Relaxed structures: P63/mmc ScAl3C3(10-10) on P63/mmc MoSe2(0001)

1 cell of ScAl3C3(10-10) on 6 of MoSe2(0001), with [1-210] along [11-20]; the film is strained by +3.0% and −1.0% in the plane and −0.2% along its normal. The learned potential PET-MAD placed the film on the substrate, for up to three pairs of terminations. DFT then relaxed up to 6 Å on each side of the interface, with the rest of the substrate held and the rest of the film rigid, and the same atoms of each slab alone.

The interface (48 Al, 48 C, 24 Mo, 16 Sc and 48 Se atoms), relaxed in r2SCAN+rVV10:
184
Lattice="3.31 0 0 0 17.1991 0 0 0 64" pbc="T T F"
Se 1.66 0.955 7.385
Se 0.005 3.822 7.385
Se 1.66 6.688 7.385
Se 0.005 9.555 7.385
Se 1.66 12.421 7.385
Se 0.005 15.288 7.385
Mo 0.003 1.91 9.039
Mo 1.658 4.777 9.039
Mo 0.003 7.643 9.039
Mo 1.658 10.51 9.039
Mo 0.003 13.376 9.039
Mo 1.658 16.243 9.039
Se 1.657 0.954 10.688
Se 0.002 3.82 10.688
Se 1.657 6.687 10.688
Se 0.002 9.553 10.688
Se 1.657 12.42 10.688
Se 0.002 15.286 10.688
Se 0 1.911 13.973
Se 1.655 4.777 13.973
Se 0 7.644 13.973
Se 1.655 10.511 13.973
Se 0 13.377 13.973
Se 1.655 16.244 13.973
Mo 1.655 0.956 15.632
Mo 0 3.822 15.632
Mo 1.655 6.689 15.632
Mo 0 9.555 15.632
Mo 1.655 12.422 15.632
Mo 0 15.288 15.632
Se 0 1.911 17.292
Se 1.655 4.777 17.292
Se 0 7.644 17.292
Se 1.655 10.511 17.292
Se 0 13.377 17.292
Se 1.655 16.244 17.292
Se 1.655 0.956 20.536
Se 0 3.822 20.536
Se 1.655 6.689 20.536
Se 0 9.555 20.536
Se 1.655 12.422 20.536
Se 0 15.288 20.536
Mo 0 1.911 22.195
Mo 1.655 4.777 22.195
Mo 0 7.644 22.195
Mo 1.655 10.511 22.195
Mo 0 13.377 22.195
Mo 1.655 16.244 22.195
Se 1.655 0.956 23.855
Se 0 3.822 23.855
Se 1.655 6.689 23.855
Se 0 9.555 23.855
Se 1.655 12.422 23.855
Se 0 15.288 23.855
Se 0.013 1.956 26.916
Se 1.667 16.184 27.008
Se 1.668 4.846 27.063
Se 0.012 13.324 27.128
Se 0.012 7.686 27.163
Se 1.667 10.505 27.194
Mo 1.668 0.974 28.549
Mo 0.013 3.804 28.667
Mo 0.012 15.283 28.704
Mo 1.667 6.711 28.797
Mo 1.667 12.432 28.822
Mo 0.012 9.562 28.855
Se 0.013 1.869 30.237
Se 1.667 16.324 30.295
Se 1.668 4.709 30.351
Se 0.012 7.625 30.49
Se 1.667 10.535 30.508
Se 0.012 13.441 30.453
C 1.67 1.988 32.712
Al 1.67 17.168 32.791
Al 1.67 3.955 32.924
C 0.015 16.51 33.646
Al 0.015 1.797 33.661
C 0.015 4.824 33.718
Sc 1.671 14.885 34.63
Sc 1.671 6.211 34.673
C 0.016 13.569 35.509
C 0.016 1.943 35.601
Al 0.016 3.977 35.595
C 0.015 7.813 35.624
Al 0.016 9.875 35.554
Al 0.016 17.067 35.6
Al 1.671 12.59 36.243
C 1.671 10.493 36.328
Al 1.671 1.852 36.543
C 1.671 4.781 36.535
C 1.671 16.337 36.526
Al 1.67 8.323 36.659
Sc 0.016 14.74 37.429
Sc 0.016 6.155 37.558
Al 1.671 10.775 38.348
Al 1.671 3.973 38.449
C 1.671 13.183 38.369
Al 1.67 17.018 38.445
C 1.671 1.917 38.455
C 1.67 7.602 38.499
Al 0.016 1.912 39.404
C 0.016 4.736 39.401
Al 0.015 8.429 39.395
C 0.016 10.511 39.393
Al 0.016 12.593 39.393
C 0.015 16.286 39.399
Sc 1.67 6.211 40.36
Sc 1.671 14.811 40.357
C 0.016 1.912 41.325
Al 0.016 3.993 41.324
C 0.015 7.686 41.319
Al 0.016 10.512 41.313
C 0.016 13.335 41.316
Al 0.015 17.029 41.323
Al 1.671 1.912 42.294
C 1.671 4.736 42.29
Al 1.67 8.429 42.285
C 1.671 10.511 42.282
Al 1.671 12.593 42.282
C 1.67 16.286 42.288
Sc 0.015 6.211 43.249
Sc 0.016 14.811 43.246
C 1.671 1.912 44.214
Al 1.671 3.993 44.214
C 1.67 7.686 44.208
Al 1.671 10.512 44.202
C 1.67 13.335 44.206
Al 1.67 17.029 44.212
Al 0.016 1.912 45.183
C 0.016 4.736 45.179
Al 0.015 8.429 45.174
C 0.016 10.511 45.171
Al 0.016 12.593 45.171
C 0.015 16.286 45.177
Sc 1.67 6.211 46.138
Sc 1.671 14.811 46.135
C 0.016 1.912 47.103
Al 0.016 3.993 47.103
C 0.015 7.686 47.097
Al 0.016 10.512 47.091
C 0.016 13.335 47.095
Al 0.015 17.029 47.101
Al 1.671 1.912 48.072
C 1.671 4.736 48.068
Al 1.67 8.429 48.063
C 1.671 10.511 48.06
Al 1.671 12.593 48.06
C 1.67 16.286 48.066
Sc 0.015 6.211 49.027
Sc 0.016 14.811 49.024
C 1.671 1.912 49.992
Al 1.671 3.993 49.992
C 1.67 7.686 49.986
Al 1.671 10.512 49.98
C 1.67 13.335 49.984
Al 1.67 17.029 49.99
C 0.016 4.819 50.879
Al 0.015 8.449 50.935
C 0.016 10.508 50.923
Al 0.015 12.6 50.923
Al 0.016 1.656 51.045
C 0.016 16.427 51.016
Sc 1.671 6.259 51.817
Sc 1.671 14.864 51.94
Al 0.016 4.11 52.716
C 0.015 7.619 52.846
Al 0.016 10.617 52.829
C 0.016 13.249 52.863
C 0.014 1.937 53.06
Al 0.013 17.01 53.141
Al 1.669 2.556 53.812
C 1.671 4.612 53.764
Al 1.671 8.455 53.756
C 1.67 10.479 53.763
Al 1.671 12.539 53.797
C 1.669 16.028 53.868
Sc 0.015 6.212 54.703
Sc 0.013 14.717 54.766
C 1.671 7.617 55.656
Al 1.668 10.546 55.721
C 1.672 13.138 55.752
Al 0.015 8.502 56.385
Al 0.016 12.376 56.509
C 0.013 10.422 56.656

The strained slab of P63/mmc ScAl3C3(10-10) alone (48 Al, 48 C and 16 Sc atoms), relaxed in r2SCAN+rVV10:
112
Lattice="3.31 0 0 0 17.1991 0 0 0 38.4" pbc="T T F"
C 1.672 1.999 7.203
Al 1.672 0.038 7.346
Al 1.672 3.918 7.468
C 0.017 16.482 8.122
Al 0.017 1.864 8.15
C 0.017 4.813 8.222
Sc 1.672 14.89 9.132
Sc 1.673 6.201 9.193
C 0.016 13.573 10.022
C 0.017 1.943 10.107
Al 0.017 3.966 10.118
C 0.016 7.812 10.135
Al 0.017 9.876 10.08
Al 0.017 17.076 10.079
C 1.672 10.495 10.843
Al 1.671 12.597 10.758
C 1.672 4.788 11.042
C 1.672 16.362 11.023
Al 1.672 1.813 11.051
Al 1.671 8.319 11.17
Sc 0.017 14.747 11.935
Sc 0.017 6.155 12.072
Al 1.672 10.777 12.859
C 1.672 13.189 12.879
C 1.672 1.917 12.963
Al 1.672 3.97 12.954
C 1.672 7.602 13.01
Al 1.672 17.021 12.956
Al 0.018 1.913 13.912
C 0.017 4.737 13.909
Al 0.017 8.43 13.903
C 0.017 10.512 13.901
Al 0.017 12.594 13.9
C 0.016 16.287 13.907
Sc 1.671 6.212 14.868
Sc 1.672 14.812 14.865
C 0.017 1.913 15.832
Al 0.017 3.994 15.832
C 0.016 7.688 15.827
Al 0.017 10.513 15.821
C 0.017 13.337 15.824
Al 0.017 17.03 15.831
Al 1.673 1.913 16.801
C 1.672 4.737 16.798
Al 1.672 8.43 16.792
C 1.672 10.512 16.79
Al 1.672 12.594 16.79
C 1.671 16.287 16.796
Sc 0.016 6.212 17.757
Sc 0.017 14.812 17.754
C 1.672 1.913 18.721
Al 1.672 3.994 18.721
C 1.671 7.688 18.716
Al 1.672 10.513 18.71
C 1.672 13.337 18.713
Al 1.672 17.03 18.72
Al 0.018 1.913 19.69
C 0.017 4.737 19.687
Al 0.017 8.43 19.681
C 0.017 10.512 19.679
Al 0.017 12.594 19.679
C 0.016 16.287 19.685
Sc 1.671 6.212 20.646
Sc 1.672 14.812 20.643
C 0.017 1.913 21.61
Al 0.017 3.994 21.61
C 0.016 7.688 21.605
Al 0.017 10.513 21.599
C 0.017 13.337 21.603
Al 0.017 17.03 21.609
Al 1.673 1.913 22.579
C 1.672 4.737 22.576
Al 1.672 8.43 22.57
C 1.672 10.512 22.568
Al 1.672 12.594 22.568
C 1.671 16.287 22.574
Sc 0.016 6.212 23.535
Sc 0.017 14.812 23.532
C 1.672 1.913 24.5
Al 1.672 3.994 24.5
C 1.671 7.688 24.494
Al 1.672 10.513 24.488
C 1.672 13.337 24.491
Al 1.672 17.03 24.498
C 0.017 4.82 25.387
Al 0.016 8.45 25.443
C 0.017 10.509 25.431
Al 0.017 12.602 25.431
C 0.017 16.428 25.524
Al 0.017 1.657 25.553
Sc 1.672 6.26 26.325
Sc 1.673 14.866 26.448
Al 0.017 4.111 27.224
Al 0.017 10.618 27.337
C 0.017 7.62 27.354
C 0.017 13.25 27.371
C 0.015 1.938 27.568
Al 0.015 17.011 27.649
Al 1.67 2.557 28.32
C 1.672 4.613 28.271
Al 1.672 8.457 28.264
C 1.672 10.48 28.271
Al 1.672 12.54 28.305
C 1.67 16.029 28.376
Sc 0.016 6.213 29.21
Sc 0.015 14.718 29.274
C 1.673 7.618 30.164
Al 1.67 10.547 30.229
C 1.673 13.139 30.26
Al 0.016 8.503 30.892
Al 0.017 12.377 31.017
C 0.014 10.423 31.164
